Relaxed crystal structures

Ca (I4/mmm), relaxed in r2SCAN:
{"group": "I4/mmm", "cell": {"a": 4.477, "c": 4.317}, "sites": [["Ca", "2a", 0, 0, 0]]}

LiCa2Si (Fm-3m), relaxed in r2SCAN:
{"group": "Fm-3m", "cell": {"a": 7.279}, "sites": [["Si", "4a", 0, 0, 0], ["Li", "4b", 0.5, 0.5, 0.5], ["Ca", "8c", 0.25, 0.25, 0.25]]}

CaMg (Pm-3m), relaxed in PBEsol:
{"group": "Pm-3m", "cell": {"a": 3.925}, "sites": [["Ca", "1a", 0, 0, 0], ["Mg", "1b", 0.5, 0.5, 0.5]]}

CaSi (Cmcm), relaxed in PBEsol:
{"group": "Cmcm", "cell": {"a": 4.476, "b": 10.648, "c": 3.863}, "sites": [["Ca", "4c", 0, 0.1394, 0.25], ["Si", "4c", 0, 0.4308, 0.25]]}

CaMg2 (Fd-3m), relaxed in PBEsol:
{"group": "Fd-3m", "origin": 2, "cell": {"a": 8.72}, "sites": [["Ca", "8a", 0.125, 0.125, 0.125], ["Mg", "16d", 0.5, 0.5, 0.5]]}

Ca9N (P-3m1), no spin, relaxed in r2SCAN:
{"group": "P-3m1", "cell": {"a": 3.8, "c": 29.067}, "sites": [["N", "1a", 0, 0, 0], ["Ca", "2d", "1/3", "2/3", 0.0413], ["Ca", "2c", 0, 0, 0.1639], ["Ca", "2d", "1/3", "2/3", 0.7236], ["Ca", "2d", "1/3", "2/3", 0.3885], ["Ca", "1b", 0, 0, 0.5]]}

Ca12N (P-3m1), relaxed in PBEsol:
{"group": "P-3m1", "cell": {"a": 3.755, "c": 38.082}, "sites": [["N", "1a", 0, 0, 0], ["Ca", "2d", "1/3", "2/3", 0.0315], ["Ca", "2c", 0, 0, 0.1236], ["Ca", "2d", "1/3", "2/3", 0.7923], ["Ca", "2d", "1/3", "2/3", 0.2916], ["Ca", "2c", 0, 0, 0.375], ["Ca", "2d", "1/3", "2/3", 0.5417]]}
